Relaxed structures from a DFT study of one W atom on free-standing monolayer 1H-MoS2 with a vacancy of one Mo and all its six S neighbours

They can include metastable forms and reference structures, such as a clean host or a free molecule. Learned potentials proposed many of the starting structures, and made any amorphous part.

A slab (Mo26S48W), relaxed in r2SCAN+rVV10:
75
Lattice="14.2758 8.2421 0 -14.2758 8.2421 0 0 0 17" pbc="T T F"
S 2.965 1.731 6.759
S -1.536 4.423 6.787
S -4.773 4.544 6.762
S 1.53 4.483 6.764
S 4.725 4.556 6.785
S 7.938 4.598 6.79
S -6.402 7.335 6.785
S -3.184 7.285 6.794
S -0.018 7.302 6.79
S 3.15 7.326 6.785
S 6.37 7.348 6.794
S -9.697 7.375 6.789
S 9.673 7.353 6.787
S -8.001 10.086 6.786
S -4.774 10.085 6.784
S -1.588 10.105 6.785
S 1.536 10.119 6.786
S 4.718 10.11 6.785
S 7.95 10.095 6.762
S 6.286 12.849 6.789
S -3.122 12.908 6.763
S 3.036 12.944 6.789
S -0.022 13.042 6.759
S 11.342 9.931 6.91
Mo 1.397 2.644 8.288
Mo 4.656 2.716 8.325
Mo -3.172 5.404 8.325
Mo -0.019 5.433 8.338
Mo -6.377 5.496 8.335
Mo 3.137 5.465 8.324
Mo 6.335 5.497 8.333
Mo 9.556 5.534 8.338
Mo -11.367 8.186 8.317
Mo -4.787 8.236 8.333
Mo -1.598 8.241 8.333
Mo -8.02 8.26 8.328
Mo 1.557 8.256 8.336
Mo 4.745 8.261 8.333
Mo 8.005 8.278 8.325
Mo -6.376 10.999 8.336
Mo -3.169 11.026 8.324
Mo 3.108 11.049 8.328
Mo 6.322 11.008 8.335
Mo 9.538 10.972 8.288
Mo -0.029 11.086 8.325
Mo 4.661 13.788 8.331
Mo -1.596 13.943 8.288
Mo 1.498 13.984 8.317
Mo -1.299 2.572 8.37
Mo 11.394 8.072 8.37
W 14.019 8.384 8.757
S 2.906 1.721 9.873
S -1.562 4.398 9.882
S -4.759 4.521 9.86
S 1.535 4.451 9.857
S 4.717 4.554 9.872
S 7.938 4.599 9.884
S -6.405 7.338 9.879
S -3.187 7.279 9.87
S -0.019 7.302 9.884
S 3.15 7.318 9.879
S -9.711 7.383 9.859
S 6.374 7.354 9.87
S 9.681 7.388 9.882
S -8.01 10.082 9.877
S -4.768 10.089 9.879
S -1.59 10.113 9.872
S 1.535 10.13 9.877
S 4.714 10.111 9.879
S 7.976 10.095 9.859
S -3.092 12.921 9.857
S 6.28 12.853 9.875
S 3.021 12.952 9.859
S -0.042 13.099 9.873
S 12.532 9.243 10.241

A slab (Mo26S48W, net moment 2 μB), relaxed in r2SCAN+rVV10:
75
Lattice="14.2758 8.2421 0 -14.2758 8.2421 0 0 0 17" pbc="T T F"
S 0.065 14.428 6.711
S -3.088 1.878 6.982
S -1.552 4.507 7.003
S -4.821 4.588 6.986
S 6.328 7.329 7.033
S 9.683 7.392 7.038
S 7.891 10.098 6.981
S -3.066 12.785 7.028
S 6.245 12.844 7.044
S 2.96 1.794 7.061
S 1.504 4.467 7.092
S 4.715 4.559 7.076
S 7.97 4.602 7.064
S -6.415 7.349 7.056
S -3.201 7.316 7.067
S -0.03 7.287 7.114
S 3.115 7.293 7.088
S -9.681 7.364 7.062
S -7.996 10.082 7.079
S -4.765 10.08 7.092
S -1.585 10.099 7.131
S 4.664 10.083 7.067
S 2.97 12.863 7.113
S 1.481 10.103 7.153
W 0.591 16.112 8.152
Mo 7.966 8.267 8.539
Mo 9.504 10.984 8.49
Mo -1.328 13.492 8.499
Mo -1.558 2.732 8.566
Mo 1.395 2.699 8.641
Mo 4.683 2.738 8.633
Mo -3.21 5.426 8.566
Mo -0.048 5.419 8.648
Mo 3.125 5.448 8.643
Mo -6.406 5.496 8.579
Mo 6.346 5.505 8.598
Mo 9.615 5.554 8.579
Mo -8.01 8.249 8.625
Mo -4.803 8.225 8.623
Mo 4.73 8.234 8.609
Mo -11.262 8.269 8.626
Mo 11.11 8.485 8.623
Mo -6.367 11.002 8.621
Mo 6.298 10.994 8.577
Mo 4.642 13.761 8.607
Mo -1.627 8.208 8.657
Mo 1.546 8.21 8.67
Mo -3.174 11.004 8.663
Mo 3.091 11.001 8.662
Mo 1.472 13.831 8.701
Mo -0.073 10.971 8.762
S -0.981 0.584 9.603
S -4.79 4.497 10.097
S 7.984 4.636 10.131
S 6.38 7.352 10.125
S 9.634 7.464 10.118
S 7.972 10.08 10.089
S 6.277 12.829 10.128
S -3.061 12.942 10.122
S 2.998 1.803 10.174
S -1.682 4.396 10.151
S 1.503 4.482 10.203
S 4.753 4.572 10.168
S -3.23 7.244 10.163
S -9.653 7.327 10.179
S -6.41 7.308 10.162
S -0.048 7.266 10.208
S 3.164 7.29 10.189
S -7.984 10.082 10.169
S -4.798 10.073 10.185
S 4.738 10.073 10.161
S 3.109 12.879 10.221
S -1.639 10.026 10.264
S 1.558 10.036 10.253
S 0.022 12.868 10.289

A slab (Mo26S48W, net moment 2 μB), relaxed in r2SCAN+rVV10:
75
Lattice="14.2758 8.2421 0 -14.2758 8.2421 0 0 0 17" pbc="T T F"
S 3.012 1.784 6.807
S -4.79 4.514 6.779
S -1.551 4.458 6.78
S 1.531 4.505 6.817
S 4.72 4.54 6.849
S -9.668 7.323 6.793
S -6.397 7.311 6.812
S -3.185 7.286 6.827
S 9.638 7.304 6.846
S -7.998 10.059 6.835
S -4.752 10.075 6.846
S 7.911 10.052 6.799
S -6.357 12.801 6.838
S 6.275 12.801 6.816
S -3.07 12.884 6.847
S -0.018 7.293 6.856
S 3.139 7.309 6.857
S 6.348 7.312 6.852
S -1.555 10.117 6.887
S 1.511 10.116 6.904
S 4.687 10.068 6.866
S 2.976 12.817 6.86
S 11.255 9.865 6.961
S 0.885 15.663 7.25
Mo -3.189 5.397 8.341
Mo -11.287 8.2 8.342
Mo 9.516 10.942 8.304
Mo -1.415 2.623 8.356
Mo 1.466 2.669 8.385
Mo 4.664 2.696 8.385
Mo -0.028 5.414 8.381
Mo -6.38 5.466 8.354
Mo 3.135 5.453 8.392
Mo 6.328 5.465 8.396
Mo -8.022 8.214 8.359
Mo -4.791 8.211 8.373
Mo -1.608 8.212 8.399
Mo 1.556 8.223 8.423
Mo 4.739 8.221 8.407
Mo 7.972 8.249 8.376
Mo -6.376 10.965 8.388
Mo -3.151 10.993 8.415
Mo 3.105 10.998 8.45
Mo 6.313 10.974 8.382
Mo -4.758 13.727 8.392
Mo 4.658 13.742 8.355
Mo -1.736 13.939 8.417
Mo 11.327 7.925 8.452
Mo -0.028 11.008 8.498
Mo 1.541 13.721 8.463
W -0.02 0.625 8.919
S -1.602 4.4 9.907
S -4.765 4.495 9.879
S 1.527 4.47 9.941
S 4.713 4.529 9.94
S -3.208 7.242 9.913
S -9.679 7.32 9.896
S -6.408 7.297 9.907
S -0.039 7.26 9.945
S 6.371 7.319 9.938
S -8.003 10.033 9.924
S -4.776 10.049 9.937
S 7.973 10.074 9.902
S -6.359 12.797 9.946
S 6.287 12.83 9.903
S -0.104 12.993 9.91
S 3.151 7.285 9.961
S 9.628 7.334 9.96
S -11.326 9.936 9.954
S -1.613 10.042 9.992
S 1.535 10.056 10.015
S 4.742 10.062 9.96
S -3.147 12.898 9.965
S 3.119 12.879 9.99
S 12.365 9.311 10.221

A slab (Mo26S48W, net moment 2 μB), relaxed in r2SCAN+rVV10:
75
Lattice="14.2758 8.2421 0 -14.2758 8.2421 0 0 0 17" pbc="T T F"
S -2.944 1.7 6.951
S -1.538 4.427 6.956
S 1.55 4.426 6.956
S -4.731 4.534 6.955
S 4.743 4.534 6.955
S -7.956 4.593 6.956
S -6.366 7.327 6.954
S -3.157 7.297 6.954
S 0.006 7.287 6.956
S 3.168 7.297 6.954
S 6.378 7.327 6.954
S -9.661 7.361 6.956
S 9.673 7.361 6.956
S -11.32 9.942 6.951
S -7.972 10.072 6.955
S -4.736 10.091 6.954
S -1.556 10.109 6.955
S 1.567 10.109 6.955
S 4.747 10.091 6.954
S 7.983 10.072 6.955
S -6.308 12.835 6.956
S -3.059 12.928 6.956
S 3.07 12.928 6.956
S 0.006 13.073 6.951
Mo -1.388 2.593 8.5
Mo 1.4 2.593 8.5
Mo -4.673 2.698 8.5
Mo -3.144 5.435 8.5
Mo 0.006 5.409 8.5
Mo 3.155 5.434 8.5
Mo -9.583 5.532 8.5
Mo -6.342 5.483 8.5
Mo 6.354 5.483 8.5
Mo -11.324 8.148 8.5
Mo 11.336 8.148 8.5
W -14.27 8.238 8.5
Mo -7.985 8.247 8.5
Mo -4.753 8.238 8.5
Mo -1.572 8.239 8.5
Mo 1.583 8.239 8.5
Mo 4.764 8.238 8.5
Mo 7.997 8.247 8.5
Mo -9.591 10.94 8.5
Mo -6.344 10.993 8.5
Mo -3.129 11.034 8.5
Mo 3.141 11.034 8.5
Mo 6.356 10.993 8.5
Mo 0.006 11.077 8.5
Mo -4.681 13.775 8.5
Mo -1.546 13.975 8.5
Mo 1.557 13.975 8.5
S -2.945 1.7 10.048
S -1.538 4.426 10.044
S 1.549 4.426 10.044
S -4.732 4.534 10.045
S 4.743 4.534 10.045
S -7.956 4.593 10.044
S -6.366 7.327 10.046
S -3.157 7.297 10.046
S 0.006 7.287 10.044
S 3.168 7.297 10.046
S 6.378 7.327 10.046
S -9.661 7.361 10.044
S 9.673 7.361 10.044
S -11.32 9.942 10.048
S -7.972 10.072 10.045
S -4.736 10.092 10.046
S -1.556 10.109 10.045
S 1.567 10.109 10.045
S 4.747 10.091 10.046
S 7.983 10.072 10.045
S -6.308 12.835 10.044
S -3.059 12.929 10.044
S 3.07 12.929 10.044
S 0.006 13.073 10.048

A slab (Mo26S48W, net moment 2 μB), relaxed in r2SCAN+rVV10:
75
Lattice="14.2758 8.2421 0 -14.2758 8.2421 0 0 0 17" pbc="T T F"
S -0.096 14.394 6.791
S -1.516 4.369 7.016
S -4.765 4.545 6.983
S -7.971 4.616 7.021
S 6.302 7.324 7.03
S 9.576 7.309 7.017
S -9.621 7.379 7.048
S -6.354 7.352 7.049
S -11.281 9.963 7.027
S 11.237 9.954 7.041
S 4.665 10.115 7.037
S 7.897 10.089 6.963
S 3.046 12.954 7.012
S 1.539 4.429 7.058
S 4.719 4.54 7.063
S 7.944 4.596 7.087
S -3.166 7.274 7.063
S -0.031 7.262 7.072
S 3.114 7.295 7.051
S -7.953 10.09 7.074
S -4.717 10.121 7.104
S -1.573 10.139 7.111
S 1.497 10.132 7.081
S -3.098 12.976 7.101
W 0.244 16.223 8.149
Mo -1.33 2.499 8.472
Mo 7.926 8.271 8.546
Mo 9.509 10.939 8.483
Mo 1.653 14.083 8.543
Mo 1.441 2.603 8.587
Mo 4.693 2.711 8.615
Mo -3.16 5.355 8.566
Mo -0.023 5.37 8.607
Mo 3.129 5.443 8.612
Mo -9.574 5.543 8.576
Mo -6.349 5.487 8.571
Mo 6.315 5.497 8.606
Mo -11.251 8.19 8.601
Mo -4.749 8.23 8.614
Mo -1.598 8.217 8.614
Mo 1.544 8.232 8.607
Mo -7.962 8.255 8.61
Mo 4.705 8.256 8.581
Mo 11.062 8.261 8.606
Mo -6.352 11.009 8.638
Mo 6.309 11.013 8.556
Mo 3.074 11.067 8.598
Mo -1.749 14.173 8.6
Mo 9.522 5.556 8.651
Mo -0.019 11.047 8.676
Mo -3.124 11.076 8.66
S 13.1 8.303 9.926
S -0.035 13.126 9.936
S -1.587 4.209 10.079
S 1.524 4.427 10.147
S -4.742 4.464 10.089
S -7.963 4.597 10.114
S -3.168 7.22 10.137
S -6.356 7.311 10.149
S 3.136 7.308 10.149
S 6.324 7.367 10.121
S 4.704 10.122 10.116
S 7.953 10.093 10.081
S 3.077 12.972 10.149
S 2.996 1.738 10.155
S 4.72 4.551 10.159
S 7.908 4.613 10.185
S -0.029 7.249 10.152
S -9.62 7.354 10.152
S 9.532 7.475 10.179
S -7.971 10.076 10.165
S -4.733 10.091 10.173
S -1.568 10.086 10.197
S 1.539 10.101 10.177
S -3.121 12.987 10.209

A slab (Mo26S48W), relaxed in r2SCAN+rVV10:
75
Lattice="14.2758 8.2421 0 -14.2758 8.2421 0 0 0 17" pbc="T T F"
S 9.643 7.306 6.807
S -1.507 4.422 6.885
S -4.767 4.54 6.87
S 1.564 4.468 6.869
S 4.746 4.53 6.877
S -9.686 7.341 6.927
S -6.381 7.305 6.907
S -3.153 7.256 6.924
S 0.007 7.285 6.922
S 3.163 7.316 6.898
S 6.368 7.335 6.875
S -11.274 9.943 6.878
S -7.971 10.045 6.892
S -4.73 10.035 6.915
S 4.683 10.125 6.928
S 7.953 10.095 6.856
S -6.323 12.787 6.861
S -3.045 12.768 6.856
S 6.27 12.834 6.915
S -1.085 15.528 6.944
S -2.958 1.761 6.979
S -1.533 10.089 6.962
S 1.531 10.134 6.963
S 2.871 12.984 7.006
Mo -1.228 2.578 8.435
Mo 1.45 2.636 8.404
Mo -3.155 5.369 8.441
Mo 3.171 5.447 8.429
Mo 6.361 5.473 8.407
Mo 11.374 8.107 8.352
Mo 4.76 8.245 8.441
Mo 8.026 8.244 8.388
Mo -9.577 10.942 8.433
Mo -6.347 10.964 8.436
Mo 9.555 10.959 8.385
Mo -4.692 13.733 8.376
Mo -1.495 13.653 8.407
Mo 0.011 5.408 8.452
Mo -6.37 5.468 8.455
Mo -11.315 8.18 8.48
Mo -7.992 8.231 8.453
Mo -4.763 8.193 8.462
Mo -1.573 8.197 8.479
Mo 1.583 8.223 8.476
Mo -3.139 10.98 8.479
Mo 3.083 11.046 8.515
Mo 6.329 10.99 8.451
Mo 4.655 13.773 8.471
Mo -0.004 11.014 8.562
Mo 1.524 14.013 8.622
W -0.069 0.164 8.684
S 6.412 7.326 9.946
S 9.707 7.345 9.893
S 8.002 10.047 9.949
S -6.301 12.832 9.949
S 2.977 1.737 10.001
S -1.526 4.345 9.99
S 1.573 4.439 9.972
S -4.744 4.485 9.975
S 4.764 4.542 9.969
S -3.169 7.224 10.002
S -6.385 7.303 10.005
S 0.012 7.253 10.018
S 3.192 7.282 9.998
S -9.66 7.36 10.009
S -4.764 10.049 10.004
S -7.973 10.067 9.988
S 4.739 10.083 10.007
S 6.292 12.824 9.999
S -3.116 12.897 9.972
S -0.005 12.945 10.046
S -1.575 10.04 10.064
S 1.566 10.056 10.074
S 3.052 12.956 10.074
S 12.599 9.128 10.193

A slab (Mo26S48W, net moment 2 μB), relaxed in r2SCAN+rVV10:
75
Lattice="14.2758 8.2421 0 -14.2758 8.2421 0 0 0 17" pbc="T T F"
S 2.988 1.767 6.919
S -4.743 4.506 6.936
S -9.636 7.325 6.887
S -6.362 7.308 6.928
S 11.289 9.914 6.941
S 7.957 10.031 6.942
S -7.979 10.056 6.939
S 2.979 12.797 6.928
S 6.306 12.784 6.912
S -1.559 4.405 6.955
S 1.509 4.411 6.956
S 4.723 4.521 6.955
S -3.165 7.281 6.957
S -0.019 7.265 6.977
S 3.133 7.268 6.969
S 6.35 7.293 6.954
S 9.661 7.32 6.959
S 4.699 10.047 6.966
S -4.712 10.094 6.975
S -1.548 10.115 7.009
S 1.514 10.093 7.006
S -6.311 12.81 6.958
S -2.941 12.939 7.006
S 1.186 15.568 6.95
Mo -11.298 8.175 8.415
Mo 4.667 13.73 8.427
Mo -1.433 2.569 8.5
Mo 1.365 2.565 8.489
Mo -3.17 5.41 8.496
Mo -0.026 5.383 8.509
Mo 3.126 5.402 8.507
Mo -6.364 5.453 8.466
Mo 6.337 5.453 8.5
Mo 11.3 8.132 8.524
Mo -7.999 8.211 8.46
Mo -4.764 8.218 8.495
Mo -1.595 8.212 8.525
Mo 1.557 8.203 8.529
Mo 4.737 8.198 8.509
Mo 7.97 8.215 8.496
W 14.09 8.31 8.468
Mo -9.613 10.922 8.489
Mo 9.574 10.912 8.486
Mo -6.357 10.97 8.497
Mo -3.11 11.032 8.549
Mo 3.104 10.994 8.533
Mo 6.331 10.959 8.482
Mo -4.689 13.752 8.506
Mo 1.493 13.752 8.492
Mo -0.018 11.026 8.595
Mo -1.59 13.973 8.613
S 1.514 4.384 10.044
S -4.769 4.51 10.027
S 4.723 4.504 10.046
S -9.673 7.308 9.97
S -6.395 7.294 10.016
S 6.36 7.292 10.049
S -11.334 9.917 10.016
S -7.993 10.028 10.026
S 7.954 10.046 10.032
S 4.74 10.056 10.05
S -6.326 12.806 10.043
S 6.283 12.819 9.998
S 3.086 12.913 10.037
S -1.568 4.404 10.051
S -0.023 7.247 10.065
S -3.19 7.262 10.053
S 3.148 7.253 10.063
S 9.631 7.328 10.056
S 11.279 9.935 10.061
S -4.756 10.067 10.051
S -1.58 10.059 10.11
S 1.544 10.056 10.107
S -3.092 12.944 10.113
S -0.036 12.977 10.063

A slab (Mo26S48W, net moment 2 μB), relaxed in r2SCAN+rVV10:
75
Lattice="14.2758 8.2421 0 -14.2758 8.2421 0 0 0 17" pbc="T T F"
S -2.955 1.705 6.948
S 2.945 1.704 6.949
S -1.544 4.432 6.949
S 7.949 4.595 6.949
S -3.165 7.306 6.949
S -0.003 7.302 6.948
S -4.751 10.097 6.949
S -3.072 12.938 6.949
S -0.003 13.083 6.947
S 1.537 4.433 6.95
S -4.735 4.536 6.953
S 4.726 4.536 6.954
S -7.959 4.594 6.952
S -6.375 7.328 6.952
S 3.157 7.307 6.951
S 6.365 7.329 6.953
S -9.673 7.362 6.952
S 9.663 7.363 6.95
S -7.989 10.073 6.953
S -1.565 10.123 6.951
S 1.559 10.123 6.953
S 4.742 10.098 6.953
S 7.978 10.074 6.955
S 3.064 12.938 6.952
Mo -1.389 2.591 8.49
Mo 1.382 2.592 8.491
Mo -4.672 2.697 8.493
Mo 4.663 2.697 8.493
Mo -3.149 5.44 8.491
Mo -0.004 5.419 8.491
Mo 3.141 5.441 8.493
Mo -9.588 5.536 8.495
Mo -6.347 5.484 8.497
Mo 6.338 5.484 8.497
Mo 9.579 5.536 8.491
Mo -11.344 8.149 8.492
Mo 11.335 8.149 8.49
Mo -7.998 8.248 8.494
Mo -4.763 8.244 8.495
Mo 4.754 8.244 8.498
Mo 7.989 8.248 8.494
Mo -1.58 8.252 8.493
Mo 1.572 8.252 8.495
Mo -6.361 10.996 8.495
Mo -3.142 11.044 8.49
Mo 3.134 11.044 8.494
Mo 6.352 10.996 8.498
Mo -0.004 11.097 8.49
Mo -1.554 13.993 8.49
Mo 1.546 13.993 8.491
W -0.004 0.003 8.61
S -1.541 4.429 10.033
S 1.533 4.43 10.034
S -4.732 4.535 10.04
S 4.725 4.535 10.04
S -7.962 4.597 10.04
S 7.955 4.596 10.037
S -6.376 7.331 10.041
S -3.164 7.304 10.038
S -0.005 7.297 10.036
S 3.155 7.303 10.041
S 6.368 7.33 10.041
S -9.676 7.363 10.037
S 9.668 7.361 10.034
S -7.989 10.073 10.039
S -4.746 10.099 10.038
S -1.566 10.124 10.036
S 1.556 10.124 10.038
S 4.738 10.099 10.043
S 7.981 10.073 10.041
S -3.07 12.941 10.032
S 3.06 12.942 10.036
S -2.938 1.696 10.051
S 2.93 1.696 10.053
S -0.005 13.099 10.051
